Relaxed structures: amorphous Si80Y15La5 oxynitride with 61% N

A learned potential made each cell by melting and quenching, and DFT then relaxed it at 0 K.

A cell of the glass, with its volume free (La2N36O24Si33Y6), relaxed in r2SCAN+rVV10:
101
Lattice="10.8039 0 0 0 10.8039 0 0 0 10.8039" pbc="T T T"
Si 1.135 3.541 0.062
Si 5.108 7.263 0.051
Si 2.263 7.596 0.091
Si 1.789 0.674 0.315
Y 6.567 3.64 0.509
Si 10.182 0.997 0.596
O 4.498 5.847 0.591
Y 8.098 7.882 0.759
O 7.316 10.053 0.858
N 0.567 10.571 1.052
N 3.063 1.382 1.186
Si 0.436 8.904 1.225
Si 4.561 0.571 1.35
N 2.371 4.051 1.284
N 8.303 5.367 1.304
O 5.912 7.738 1.478
N 1.94 8.129 1.746
N 9.33 1.737 1.85
N 9.81 8.556 2.07
N 4.208 9.892 2.13
N 5.78 1.404 2.171
Si 2.489 2.595 2.329
N 5.76 4.145 2.551
Si 5.261 8.708 2.633
Y 7.751 0.435 2.724
Si 2.886 9.025 2.885
Si 8.753 5.176 2.981
N 1.058 2.114 3.08
Si 10.23 2.55 3.105
La 3.957 5.349 3.092
Si 5.353 2.674 3.239
N 10.16 4.257 3.217
O 4.076 7.815 3.333
N 3.659 2.713 3.583
O 6.472 9.242 3.555
Si 9.716 8.266 3.759
N 8.873 6.737 3.883
N 2.163 9.913 4.059
N 7.842 4.637 4.466
N 9.065 1.884 4.567
N 8.756 9.715 4.581
N 0.241 7.969 4.742
N 6.249 2.366 4.809
Y 2.181 1.414 4.935
Si 7.214 9.02 5.043
Si 7.825 3.056 5.132
La 0.28 5.484 5.121
O 2.833 5.382 5.152
Si 1.091 9.332 5.206
Si 7.949 6.171 5.302
Si 9.423 0.385 5.517
N 0.272 0.053 5.722
O 4.339 0.632 5.674
O 1.382 3.371 5.678
N 6.958 7.493 5.657
O 4.123 8.702 5.822
Si 5.143 2.085 6.065
Si 2.724 4.139 6.216
N 6.502 10.015 6.263
Si 4.82 10.05 6.412
N 4.03 3.165 6.674
O 7.952 3.271 6.797
N 8.566 5.898 6.929
N 1.696 9.224 6.863
N 8.752 0.488 7.104
Si 3.185 8.557 7.176
Si 1.077 10.778 7.311
Si 7.113 0.334 7.444
O 2.199 1.123 7.375
O 5.922 1.51 7.456
O 2.065 4.835 7.554
Si 8.29 4.505 7.802
O 3.162 7.098 7.801
Y 7.332 7.932 7.942
N 4.247 9.688 8.031
O 0.508 6.742 8.209
O 0.086 0.017 8.537
Si 2.009 6.138 8.46
N 9.3 8.736 8.66
Si 9.264 10.466 8.704
Y 3.697 2.107 8.778
N 7.27 10.307 8.895
Si 10.448 7.681 9.242
N 8.23 4.374 9.434
O 2.291 3.574 9.688
Si 4 9.868 9.72
O 6.38 7.278 9.862
O 2.568 10.707 9.867
O 4.647 3.743 10.108
N 2.38 6.026 10.119
O 9.41 6.69 10.129
O 9.233 0.358 10.236
Si 6.822 0.217 10.385
N 0.737 8.225 10.42
N 3.817 8.304 10.433
N 5.055 0.146 10.493
O 7.068 1.788 10.458
Si 9.174 5.12 10.639
Si 3.369 4.649 10.674
N 0.674 1.938 10.756
O 10.669 4.508 10.757

A cell of the glass, with its volume free (La2N36O22Si32Y6), relaxed in r2SCAN+rVV10:
98
Lattice="10.612 0 0 0 10.612 0 0 0 10.612" pbc="T T T"
N 2.945 1.02 0.013
N 5.218 2.608 0.027
O 8.956 5.636 0.082
Si 4.025 10.257 0.125
Si 6.579 1.448 0.353
La 9.706 3.124 0.374
Si 6.107 4.031 0.352
O 6.993 7.293 0.374
N 0.611 4.849 0.674
O 5.372 0.252 0.792
Si 3.822 2.251 0.894
Si 10.323 6.226 0.864
N 7.789 0.299 1.045
Si 5.545 6.89 0.989
N 7.342 2.897 1.085
N 2.864 3.632 1.054
Y 0.95 0.025 1.27
O 3.153 9.437 1.368
N 5.576 5.228 1.479
O 0.769 2.097 1.891
O 5.319 7.877 2.266
Si 2.099 2.908 2.403
O 9.787 9.823 2.403
O 3.441 1.848 2.495
N 9.894 6.586 2.453
Si 8.296 10.442 2.606
Si 7.728 2.877 2.798
O 8.889 4.052 2.769
Si 2.984 9.246 3.044
Si 5.934 4.963 3.14
O 7.254 5.863 3.429
N 1.628 10.192 3.428
N 8.261 1.345 3.515
Si 5.841 8.754 3.518
N 6.328 3.392 3.578
Si 8.939 5.68 3.569
O 2.595 7.778 3.644
N 7.439 9.283 3.623
N 1.911 3.831 3.831
La 0.133 8.156 3.947
O 4.529 5.388 3.975
N 4.411 9.644 3.962
N 0.064 2.011 4.628
Si 3.278 4.485 4.643
Si 1.059 0.594 4.68
O 9.989 4.774 4.76
Si 0.541 3.6 4.919
O 6.036 7.739 4.857
Si 9.181 1.215 5.026
N 8.863 6.949 5.006
Si 7.691 8.178 5.119
O 10.175 10.409 5.18
Si 3.959 10.433 5.418
N 2.547 0.829 5.528
Y 4 7.226 5.547
O 2.595 5.64 5.606
Y 6.251 2.846 5.665
N 3.993 3.404 5.697
N 5.045 0.874 6.15
N 8.131 1.662 6.337
Si 3.626 1.91 6.399
N 0.796 3.635 6.614
N 7.668 8.964 6.602
O 3.592 9.216 6.587
O 6.838 4.722 6.772
Y 9.284 5.328 6.869
Y 2.754 4.426 7.517
O 10.178 1.182 7.805
N 4.748 6.395 7.776
Y 6.241 10.288 7.891
Si 8.517 1.933 7.979
N 3.464 2.257 8.005
Si 0.194 2.897 7.978
Si 6.305 5.676 7.985
Si 8.458 8.397 7.997
O 0.281 6.107 8.07
N 10.264 8.724 8.09
Si 2.993 9.375 8.218
N 7.864 6.714 8.298
N 9.237 3.418 8.387
N 1.786 10.595 8.439
N 2.379 7.829 8.607
Si 0.107 10.341 8.593
Si 0.665 7.466 8.831
Si 2.424 1.534 9.068
Si 3.671 6.713 9.151
N 7.789 9.265 9.246
N 4.341 9.731 9.159
N 7.524 1.27 9.274
N 1.276 2.883 9.331
N 2.871 5.305 9.494
N 6.557 4.977 9.591
Si 7.682 6.249 9.954
N 10.118 0.123 10.133
Si 8.437 10.478 10.155
Si 1.95 4.366 10.471
O 4.41 7.241 10.514
O 0.296 7.443 10.478

A cell of the glass, with its volume free (La2N36O24Si33Y6), relaxed in r2SCAN+rVV10:
101
Lattice="11.0813 0 0 0 11.0813 0 0 0 11.0813" pbc="T T T"
Si 1.823 0.54 0.077
N 4.939 2.558 0.086
O 7.542 9.763 0.12
Y 4.569 5.057 0.201
N 9.761 8.408 0.2
N 4.043 8.774 0.201
Si 4.385 0.826 0.256
N 9.278 2.88 0.282
O 1.363 10.06 0.285
N 1.567 7.525 0.487
Si 10.986 7.276 0.719
Si 2.406 8.86 0.822
N 7.207 6.919 1.14
Si 8.775 9.445 1.202
Si 8.921 1.527 1.289
N 0.901 3.838 1.334
N 6.538 4.398 1.339
N 2.823 0.998 1.355
Si 6.104 2.822 1.41
N 9.577 10.976 1.398
N 7.274 1.543 1.481
N 5.242 10.893 1.492
Si 10.237 3.543 1.664
Si 4.728 9.324 1.68
O 3.374 4.977 1.883
Si 7.676 5.429 1.997
N 9.319 4.841 2.317
N 10.789 7.096 2.414
N 3.062 9.47 2.428
N 10.062 2.064 2.539
Si 2.143 4.215 2.515
Si 6.24 0.711 2.573
Si 2.531 0.058 2.73
Si 7.017 7.697 2.671
N 5.309 2.18 2.789
N 8.096 9.053 2.751
Si 10.446 0.43 2.854
N 5.288 8.205 2.862
O 0.936 0.018 2.965
Si 9.586 6.228 3.427
N 7.825 6.401 3.527
O 2.775 3.112 3.58
O 1.305 5.126 3.567
Si 0.907 6.796 3.62
Si 3.709 8.364 3.808
Si 4.053 2.149 3.855
N 6.804 0.029 3.954
O 3.405 0.628 3.979
N 2.379 7.419 4.104
Si 8.128 10.068 4.206
N 9.728 10.786 4.246
N 10.666 6.48 4.803
O 4.177 9.172 5.16
O 4.843 2.236 5.347
O 0.659 0.99 5.547
Si 10.722 10.799 5.652
N 7.717 9.432 5.783
O 0.59 9.485 5.801
Y 5.866 10.892 5.895
La 1.509 5.074 5.975
O 2.591 2.795 6.288
Si 1.088 2.117 6.61
O 0.131 3.377 6.577
Si 4.009 2.04 6.724
Y 10.699 7.691 6.739
Y 2.612 9.172 6.721
O 7.316 1.273 6.897
O 1.886 7.099 6.947
N 3.633 0.365 7.071
N 9.761 10.83 7.087
Si 8.466 9.599 7.281
Si 8.593 0.907 7.791
O 11.037 5.921 8.024
O 8.937 8.213 8.007
N 1.328 1.456 8.187
N 4.338 2.454 8.365
Si 3.033 1.065 8.539
O 0.638 8.827 8.602
O 3.503 8.382 8.684
N 8.006 10.569 8.695
N 9.494 1.967 8.815
Si 0.107 2.115 9.23
Y 1.732 7.017 9.222
N 8.748 4.813 9.298
Si 10.386 5.086 9.256
O 6.053 8.94 9.336
O 7.026 2.848 9.451
Si 5.584 2.132 9.561
N 0.337 3.724 9.598
Y 10.457 9.989 9.725
Si 8.596 3.201 9.78
Si 4.659 8.187 9.779
O 5.183 6.65 9.882
Si 6.786 10.341 9.859
N 5.686 0.487 9.992
La 7.772 6.988 9.999
N 3.116 0.527 10.091
O 2.538 5.057 10.294
O 0.406 1.114 10.555
N 10.987 5.903 10.684
Si 1.096 4.586 10.881

A cell of the glass, with its volume free (La2N36O22Si32Y6), relaxed in r2SCAN+rVV10:
98
Lattice="10.5925 0 0 0 10.5925 0 0 0 10.5925" pbc="T T T"
O 10.448 7.816 0.032
N 9.666 3.097 0.143
O 4.324 5.05 0.185
N 9.023 0.306 0.378
Si 8.351 4.195 0.449
O 1.897 9.21 0.627
O 6.469 0.865 0.724
N 0.986 1.092 0.708
Y 5.762 7.574 0.71
Si 7.546 10.144 0.816
Si 9.943 1.604 0.934
Si 9.817 6.656 0.988
La 3.005 3.456 1.093
O 0.516 5.642 1.382
Si 1.443 10.3 1.722
N 6.938 9.211 2.026
O 4.569 2.192 2.157
N 8.326 4.39 2.176
Y 4.932 10.407 2.202
N 9.023 7.05 2.432
N 2.763 0.159 2.586
N 9.692 1.878 2.564
O 6.333 6.395 2.63
N 4.326 7.999 2.629
N 2.837 5.231 2.826
Si 1.076 5.557 2.918
Si 7.922 5.883 2.977
N 0.213 9.823 2.97
Si 9.273 3.412 3.243
Si 3.128 6.963 3.228
N 1.466 7.221 3.417
O 6.474 1.328 3.538
Si 10.254 0.722 3.687
Si 5.094 2.292 3.667
N 0.321 4.152 3.657
Si 5.417 7.256 3.753
Y 8.408 8.674 4.143
Si 2.554 0.378 4.232
Si 3.856 4.75 4.218
Si 0.898 8.651 4.241
N 5.25 3.829 4.316
N 1.1 1.453 4.477
N 4.082 1.173 4.594
N 8.328 3.018 4.556
O 7.711 5.897 4.579
N 4.157 6.411 4.628
Si 7.632 1.487 4.726
N 8.952 0.36 4.757
Si 1.197 3.169 4.834
O 6.217 8.278 4.75
N 2.159 9.503 5.048
O 2.699 3.881 5.06
N 10.301 8.1 5.323
Y 7.066 4.256 5.934
Si 4.823 0.872 6.094
N 6.55 1.396 6.132
O 9.839 5.447 6.055
Si 0.045 6.861 6.432
N 0.736 3.138 6.451
Si 6.003 8.72 6.471
O 1.655 6.422 6.558
N 4.716 9.86 6.567
Y 10.138 1.125 6.731
Y 3.138 8.166 6.708
Si 10.011 4.067 6.891
N 7.451 9.409 6.859
O 8.759 3.058 7.052
O 3.94 1.828 7.199
N 5.371 7.343 7.204
Si 7.019 0.319 7.485
La 2.786 4.39 7.579
O 7.754 5.794 7.793
N 5.251 4.651 7.986
Si 6.096 6.159 8.094
N 10.112 7.174 8.081
O 8.469 0.704 8.26
N 10.266 4.601 8.488
Si 4.303 1.351 8.745
Si 9.143 5.925 8.749
N 5.963 0.868 8.756
O 0.192 1.645 8.813
N 2.122 8.315 8.803
O 10.348 9.673 8.819
Si 0.443 8.171 9.121
N 2.933 0.429 9.344
Si 0.119 3.305 9.426
Si 8.935 10.196 9.412
N 1.834 3.163 9.584
Si 1.609 1.42 9.727
Si 5.408 4.38 9.731
O 6.183 6.187 9.723
N 4.613 2.634 9.866
Si 2.914 9.322 9.937
O 7.653 9.26 9.932
Si 6.207 1.97 10.12
N 6.915 3.549 10.305
N 8.815 5.769 10.439
O 4.415 9.098 10.513

A cell of the glass, with its volume free (La2N37O24Si33Y7), relaxed in r2SCAN+rVV10:
103
Lattice="10.834 0 0 0 10.834 0 0 0 10.834" pbc="T T T"
N 6.736 6.687 0.046
Y 3.921 6.259 0.304
Si 5.259 9.627 0.536
O 6.351 2.071 0.772
O 6.863 9.309 0.77
Si 9.225 3.122 0.878
Si 1.54 3.52 0.994
N 4.703 4.173 0.954
O 8.389 4.586 0.955
O 1.883 5.199 1.031
N 2.036 10.795 1.161
N 10.796 3.271 1.404
Y 8.899 10.812 1.734
O 4.059 1.503 1.919
O 0.337 8.922 1.949
N 4.714 9.868 2.137
Si 3.37 0.071 2.188
N 8.449 2.382 2.25
Si 4.164 3.105 2.157
Si 6.77 1.907 2.399
Si 0.952 10.395 2.528
N 2.497 3.409 2.574
Si 2.226 5.131 2.736
N 3.492 6.184 2.948
N 8.595 6.813 3.01
N 6.907 0.398 3.075
Y 7.725 4.669 3.066
N 10.495 0.398 3.221
N 5.62 3.049 3.235
Y 10.687 7.178 3.251
O 0.835 5.283 3.537
Si 5.747 10.095 3.502
N 2.362 10.503 3.521
Y 10.755 2.707 3.61
O 6.132 6.208 3.647
Si 7.341 7.339 3.919
O 6.639 8.789 3.971
Si 4.565 6.142 4.223
O 8.955 3.939 4.692
O 4.639 10.194 4.767
Si 5.079 3.122 4.874
Si 2.991 10.028 4.99
O 4.549 4.707 5.092
O 3.738 2.207 5.196
O 4.648 7.292 5.379
N 10.578 7.93 5.361
O 7.718 7.128 5.542
N 2.532 8.503 5.528
O 8.526 1.713 6.034
N 0.101 2.834 6.002
N 6.182 2.865 6.053
Si 9.267 3.206 6.119
La 10.034 10.692 6.246
N 2.318 0.227 6.297
Si 9.219 7.417 6.283
Si 1.178 7.865 6.292
O 6.803 10.737 6.31
Si 6.965 1.474 6.615
Si 3.294 1.603 6.652
Si 3.625 7.551 6.781
Y 6.372 8.707 6.785
O 9.738 6.044 6.91
N 2.137 6.634 7.095
N 8.744 8.699 7.21
O 4.527 0.946 7.513
Si 0.841 3.056 7.518
O 0.861 9.077 7.523
N 2.555 2.753 7.671
N 8.743 3.772 7.671
La 5.391 4.672 7.69
O 4.927 6.861 7.662
Si 2.246 10.003 7.666
N 3.7 9.051 7.794
N 0.575 4.578 8.33
Si 9.747 5.112 8.262
N 9.151 0.067 8.449
N 6.894 1.715 8.351
O 0.225 1.777 8.394
Si 1.83 5.795 8.613
Si 8.616 9.36 8.763
Si 5.347 1.199 8.918
Si 7.89 2.965 8.964
O 6.979 8.865 9.016
N 3.221 4.937 9.215
Si 3.065 3.228 9.294
N 2.295 10.512 9.324
Si 9.957 1.133 9.447
Si 3.845 9.558 9.448
N 4.672 2.66 9.487
N 9.12 5.842 9.562
O 1.505 6.983 9.704
N 6.847 4.125 9.764
N 5.051 10.716 9.967
N 8.993 2.398 10.154
N 9.084 8.726 10.312
N 2.071 2.498 10.532
Si 7.803 5.468 10.452
Si 7.452 8.16 10.531
Y 0.499 8.77 10.455
Si 1.587 0.767 10.571
N 10.761 0.367 10.706
Si 5.658 3.305 10.748
N 4.159 8.482 10.701

A cell of the glass, with its volume free (La2N36O22Si32Y6), relaxed in r2SCAN+rVV10:
98
Lattice="10.5324 0 0 0 10.5324 0 0 0 10.5324" pbc="T T T"
Si 5.305 0.465 0.111
Si 2.036 5.655 0.263
O 8.484 7.087 0.333
O 6.88 10.499 0.459
N 9.636 9.767 0.556
La 6.912 3.71 0.662
Si 8.379 0.464 0.775
N 9.47 4.072 0.783
N 1.042 1.9 0.892
N 2.483 6.982 1.152
O 1.656 4.406 1.294
Si 0.33 3.338 1.449
Si 9.041 8.297 1.389
N 4.596 0.381 1.696
O 2.202 9.468 1.979
N 10.341 7.552 2.108
Si 1.418 7.877 2.14
N 8.599 1.08 2.347
N 4.742 8.047 2.308
Y 0.484 0.331 2.428
N 7.682 8.523 2.403
Si 3.914 9.58 2.446
O 5.415 3.455 2.55
Si 3.519 6.851 2.544
Y 8.92 5.557 2.896
N 6.619 5.917 3.035
Si 6.314 7.63 2.952
N 0.012 3.256 3.104
N 3.898 5.39 3.137
O 7.886 3.54 3.202
Y 5.535 1.541 3.404
Si 9.06 2.443 3.367
Si 5.401 4.802 3.548
La 2.355 3.726 3.637
N 2.243 7.509 3.559
O 1.516 1 4.188
O 9.979 9.384 4.216
N 4.02 9.904 4.206
Y 7.975 10.049 4.198
N 3.821 1.993 4.668
N 6.18 8.134 4.666
N 8.874 6.7 4.785
Si 2.941 0.557 4.858
N 9.201 1.699 4.885
O 1.649 5.612 5.18
Si 2.094 7.258 5.205
Si 9.781 8.087 5.209
N 5.124 4.218 5.305
Si 4.662 8.71 5.425
N 6.663 1.057 5.515
Si 7.429 7.243 5.548
Si 7.947 2.109 5.927
O 0.716 7.926 5.863
Si 4.01 2.989 6.031
N 3.404 7.806 6.057
N 8.354 8.619 6.23
O 2.401 0.264 6.366
Y 0.627 1.653 6.428
N 2.357 3.423 6.404
N 7.565 3.764 6.424
O 10.386 4.121 6.581
Si 6.104 4.672 6.639
Si 1.389 4.799 6.588
O 6.653 6.234 6.587
Si 5.784 0.667 6.941
N 5.194 9.551 6.904
N 4.722 1.984 7.283
N 9.005 2.047 7.431
Si 8.976 3.789 7.37
O 1.383 6.05 7.617
Si 8.556 8.548 7.907
O 6.903 0.595 8.143
N 5.107 4.434 8.133
Y 2.789 9.482 8.07
O 9.476 7.214 8.192
N 9.288 9.981 8.424
Si 8.433 0.92 8.547
Si 5.458 8.792 8.505
O 4.568 7.358 8.566
Si 0.503 6.968 8.689
Si 4.551 2.759 8.833
O 8.849 4.612 8.757
N 7.08 8.226 8.782
N 1.151 0.581 8.967
N 1.071 8.469 9.129
O 0.507 3.259 9.164
Si 4.73 5.813 9.162
O 2.982 2.583 9.32
Si 0.127 9.831 9.478
N 4.667 9.885 9.51
Si 1.501 2.026 9.776
Si 10.111 4.467 9.824
O 3.351 5.321 9.878
N 0.55 5.85 9.963
Si 7.176 7.041 9.963
O 8.596 1.549 10.057
N 5.488 2.14 10.108
N 6.077 5.886 10.241
